Relaxed point defects in SrCa3Zr4O12 (R3)

Each is one defect in a periodic cell, named by the atoms that it adds and removes. Nearby atoms may have rearranged, and its site needn't be the most stable one. Unless it was free, the lattice is the bulk crystal's, which may come from another functional.

One O vacancy (Ca12O47Sr4Zr16), relaxed in r2SCAN:
79
Lattice="11.3994 0 0 -17.0991 9.8722 0 5.6997 -3.2907 9.5534" pbc="T T T"
Zr 5.696 0.006 0.137
Zr 11.395 0 0.127
Zr -8.554 4.94 0.142
Zr -2.848 4.94 0.146
O -11.971 8.166 1.142
O 1.723 0.384 1.192
O 7.426 0.367 1.196
O -1.21 1.307 1.177
O 4.504 1.319 1.184
O -3.404 3.239 1.176
O 2.316 3.234 1.159
O -6.816 5.317 1.187
O -1.117 5.305 1.21
O -9.753 6.249 1.212
O -4.045 6.256 1.19
O -6.244 8.179 1.18
Ca -5.703 3.296 1.727
Ca -0.002 3.273 1.682
Ca -14.262 8.24 1.723
Ca -8.543 8.228 1.732
Zr -2.851 1.651 2.541
Zr 2.849 1.657 2.537
Zr -11.408 6.606 2.544
Zr -5.701 6.588 2.548
O 1.168 2.22 3.549
O 3.243 -0.057 3.57
O 8.946 -0.071 3.565
O 6.865 2.161 3.571
O -1.558 2.856 3.561
O 4.136 2.856 3.567
O -5.3 4.874 3.571
O -7.392 7.095 3.568
O -1.68 7.112 3.563
O -10.13 7.758 3.593
O -4.42 7.798 3.571
Sr 0.005 0.027 3.892
Sr 5.699 0.008 3.91
Sr -8.549 4.939 3.903
Sr -2.84 4.944 3.891
Zr 2.845 -1.632 4.996
Zr 8.563 -1.638 5.002
Zr -5.698 3.298 4.993
Zr -0.014 3.305 4.998
O 4.607 -1.267 5.978
O 10.317 -1.277 5.977
O 1.657 -0.291 5.981
O 7.354 -0.302 5.984
O -0.568 1.563 5.952
O 5.141 1.59 5.98
O -3.943 3.665 5.981
O 1.745 3.692 5.96
O -6.899 4.626 5.987
O -1.204 4.622 5.981
O -9.083 6.54 6.003
O -3.409 6.529 5.977
Ca -11.392 6.578 6.437
Ca -2.853 1.652 6.478
Ca 2.85 1.666 6.476
Ca -5.701 6.583 6.473
Zr 0.002 0.009 7.325
Zr 5.698 0.003 7.329
Zr -8.55 4.947 7.332
Zr -2.854 4.944 7.327
O 6.264 -1.705 8.342
O 11.96 -1.711 8.333
O 3.935 0.373 8.345
O 9.633 0.383 8.33
O 1.201 1.357 8.334
O 6.897 1.353 8.342
O -2.293 3.231 8.346
O 3.408 3.22 8.333
O -4.619 5.31 8.332
O 1.079 5.304 8.337
O -7.351 6.29 8.335
O -1.651 6.289 8.329
Ca 2.845 -1.642 8.861
Ca 8.549 -1.635 8.853
Ca -5.708 3.299 8.86
Ca -0.005 3.293 8.874
